Relaxed structures: R-3m GeSb2Te4(0001) on P-3c1 Mg4Nb2O9(0001)

4 cells of GeSb2Te4(0001) on 3 of Mg4Nb2O9(0001), with [11-20] along [1-100]; the film is strained by +4.5% and +4.5% in the plane and −5.7% along its normal. The learned potential PET-MAD placed the film on the substrate, for up to three pairs of terminations. DFT then relaxed up to 6 Å on each side of the interface, with the rest of the substrate held and the rest of the film rigid, and the same atoms of each slab alone.

The interface (8 Ge, 36 Mg, 18 Nb, 81 O, 16 Sb and 32 Te atoms), relaxed in r2SCAN+rVV10:
191
Lattice="0 8.899 0 -7.7067 -4.4495 0 0 0 60.48" pbc="T T F"
Mg -5.14 2.964 7.48
Mg -0.002 2.964 7.48
Mg -2.571 7.414 7.48
O -5.865 -1.524 7.829
O -3.459 0.128 7.828
O -6.092 1.386 7.825
O -0.954 1.386 7.825
O -3.296 2.925 7.829
O -6.028 4.578 7.828
O -0.89 4.578 7.828
O -3.523 5.835 7.825
O -0.728 7.375 7.829
Nb -5.139 -0.003 8.643
Nb -2.571 4.447 8.643
Nb -0.002 8.896 8.643
Mg -2.57 1.481 9.214
Mg -5.139 5.93 9.214
Mg -0.001 5.93 9.214
O -6.963 -3.145 10.141
O -4.383 -1.299 10.144
O -6.643 -0.008 10.143
O -1.505 -0.008 10.143
O -4.394 1.305 10.141
O -6.952 3.15 10.144
O -1.814 3.15 10.144
O -4.074 4.442 10.143
O -1.825 5.754 10.141
Mg -2.57 -1.484 11.008
Mg -5.139 2.966 11.008
Mg -0.001 2.966 11.008
Nb -5.138 0 11.651
Nb 0 0 11.651
Nb -2.569 4.449 11.651
O -6.107 -1.422 12.463
O -3.422 -0.128 12.463
O -5.885 1.55 12.463
O -0.747 1.55 12.463
O -3.538 3.028 12.463
O -5.991 4.321 12.463
O -0.853 4.321 12.463
O -3.316 5.999 12.463
O -0.969 7.477 12.463
Mg -5.138 -2.966 13.411
Mg -2.569 1.483 13.411
Mg 0 5.933 13.411
Mg -2.569 -1.483 13.867
Mg -5.138 2.966 13.867
Mg 0 2.966 13.867
O -6.738 -3.028 14.816
O -4.391 -1.55 14.816
O -6.853 0.128 14.816
O -1.716 0.128 14.816
O -4.169 1.422 14.816
O -6.96 2.9 14.816
O -1.822 2.9 14.816
O -4.285 4.578 14.816
O -1.6 5.871 14.816
Nb -5.138 0 15.616
Nb 0 0 15.616
Nb -2.569 4.449 15.616
Mg -5.138 -2.966 16.307
Mg -2.569 1.483 16.307
Mg 0 5.933 16.307
O -5.883 -1.291 17.124
O -3.647 0 17.124
O -5.883 1.291 17.124
O -0.746 1.291 17.124
O -3.314 3.158 17.124
O -6.216 4.449 17.124
O -1.078 4.449 17.124
O -3.314 5.741 17.124
O -0.746 7.608 17.124
Mg -2.569 -1.483 17.941
Mg -5.138 2.966 17.941
Mg 0 2.966 17.941
Nb -5.138 0 18.633
Nb 0 0 18.633
Nb -2.569 4.449 18.633
O -6.96 -2.9 19.432
O -4.169 -1.422 19.432
O -6.853 -0.128 19.432
O -1.716 -0.128 19.432
O -4.391 1.55 19.432
O -6.738 3.028 19.432
O -1.6 3.028 19.432
O -4.285 4.321 19.432
O -1.822 5.999 19.432
Mg -5.138 -2.966 20.381
Mg -2.569 1.483 20.381
Mg 0 5.933 20.381
Mg -2.569 -1.483 20.837
Mg -5.138 2.966 20.837
Mg 0 2.966 20.837
O -5.885 -1.55 21.786
O -3.422 0.128 21.786
O -6.107 1.422 21.786
O -0.969 1.422 21.786
O -3.316 2.9 21.786
O -5.991 4.578 21.786
O -0.853 4.578 21.786
O -3.538 5.871 21.786
O -0.747 7.349 21.786
Nb -5.134 0 22.596
Nb -2.571 4.452 22.596
Nb -0.002 8.896 22.596
Mg -7.7 1.482 23.247
Mg -2.571 1.49 23.247
Mg -5.143 5.928 23.247
O -6.955 -3.143 24.115
O -4.391 -1.309 24.091
O -6.647 -0.001 24.115
O -1.509 0.008 24.092
O -4.386 1.305 24.103
O -6.954 3.146 24.103
O -1.813 3.145 24.116
O -4.075 4.45 24.102
O -1.809 5.752 24.092
Mg -2.57 -1.482 25.025
Mg -5.138 2.967 25.058
Mg 0 2.967 25.069
Nb -5.141 -0.016 25.592
Nb -0.015 0.01 25.592
Nb -2.554 4.458 25.592
O -6.077 -1.406 26.441
O -3.45 -0.132 26.38
O -5.839 1.501 26.436
O -0.749 1.516 26.441
O -3.52 3.094 26.434
O -6.059 4.305 26.437
O -0.884 4.34 26.445
O -3.299 5.979 26.381
O -0.961 7.503 26.381
Mg -7.684 1.505 26.816
Mg -2.599 1.495 26.81
Mg -5.133 5.901 26.814
Te -7.678 -1.484 29.506
Te -3.8 0.852 29.544
Te -7.632 2.903 29.547
Te -3.941 5.185 29.549
Sb -5.127 2.967 31.065
Sb -5.238 -1.693 31.216
Sb -1.416 0.904 31.216
Sb -1.072 5.228 31.213
Te -6.367 -3.641 33.144
Te -6.484 0.762 33.132
Te -2.523 2.915 33.137
Te -2.53 7.421 33.135
Ge -7.702 -1.462 34.76
Ge -3.849 0.763 34.76
Ge -7.702 2.988 34.76
Ge -3.849 5.213 34.76
Te -5.129 -1.486 36.403
Te -1.276 0.739 36.403
Te -5.129 2.963 36.403
Te -1.276 5.188 36.403
Sb -6.416 -3.696 38.309
Sb -2.563 -1.471 38.309
Sb -6.416 0.754 38.309
Sb -2.563 2.978 38.309
Te -7.696 -1.484 39.911
Te -3.843 0.741 39.911
Te -7.696 2.966 39.911
Te -3.843 5.191 39.911
Te -5.129 -1.485 42.573
Te -1.275 0.739 42.573
Te -5.129 2.964 42.573
Te -1.275 5.189 42.573
Sb -6.415 -3.695 44.18
Sb -2.562 -1.47 44.18
Sb -6.415 0.754 44.18
Sb -2.562 2.979 44.18
Te -7.698 -1.487 46.084
Te -3.845 0.738 46.084
Te -7.698 2.962 46.084
Te -3.845 5.187 46.084
Ge -5.133 -1.462 47.731
Ge -1.28 0.763 47.731
Ge -5.133 2.988 47.731
Ge -1.28 5.213 47.731
Te -6.411 0.735 49.368
Te -2.558 2.959 49.368
Te -6.411 5.184 49.368
Te -2.558 7.409 49.368
Sb -7.696 -1.469 51.303
Sb -3.843 0.756 51.303
Sb -7.696 2.98 51.303
Sb -3.843 5.205 51.303
Te -5.125 -1.49 52.911
Te -1.272 0.734 52.911
Te -5.125 2.959 52.911
Te -1.272 5.184 52.911

The strained slab of R-3m GeSb2Te4(0001) alone (8 Ge, 16 Sb and 32 Te atoms), relaxed in r2SCAN+rVV10:
56
Lattice="0 8.899 0 -7.7067 -4.4495 0 0 0 38.4" pbc="T T F"
Te -7.685 -1.464 7.536
Te -3.83 0.763 7.535
Te -7.685 2.986 7.54
Te -3.831 5.212 7.538
Sb -5.145 -1.479 9.158
Sb -1.292 0.749 9.156
Sb -5.141 2.969 9.157
Sb -1.29 5.196 9.157
Te -6.395 -3.686 11.085
Te -2.539 -1.462 11.085
Te -6.394 0.762 11.086
Te -2.54 2.987 11.086
Ge -7.701 -1.456 12.712
Ge -3.847 0.768 12.712
Ge -7.701 2.993 12.712
Ge -3.847 5.218 12.712
Te -5.128 -1.481 14.356
Te -1.275 0.744 14.356
Te -5.128 2.968 14.356
Te -1.275 5.193 14.356
Sb -6.415 -3.691 16.261
Sb -2.561 -1.466 16.261
Sb -6.415 0.759 16.261
Sb -2.561 2.983 16.261
Te -7.695 -1.478 17.863
Te -3.842 0.746 17.863
Te -7.695 2.971 17.863
Te -3.842 5.196 17.863
Te -5.128 -1.48 20.526
Te -1.274 0.744 20.526
Te -5.128 2.969 20.526
Te -1.274 5.194 20.526
Sb -6.414 -3.69 22.132
Sb -2.561 -1.465 22.132
Sb -6.414 0.76 22.132
Sb -2.561 2.984 22.132
Te -7.697 -1.482 24.036
Te -3.843 0.743 24.036
Te -7.697 2.967 24.036
Te -3.843 5.192 24.036
Ge -5.132 -1.456 25.683
Ge -1.278 0.768 25.683
Ge -5.132 2.993 25.683
Ge -1.278 5.218 25.683
Te -6.41 0.74 27.32
Te -2.556 2.965 27.32
Te -6.41 5.189 27.32
Te -2.556 7.414 27.32
Sb -7.695 -1.464 29.255
Sb -3.842 0.761 29.255
Sb -7.695 2.986 29.255
Sb -3.842 5.21 29.255
Te -5.124 -1.485 30.864
Te -1.271 0.739 30.864
Te -5.124 2.964 30.864
Te -1.271 5.189 30.864
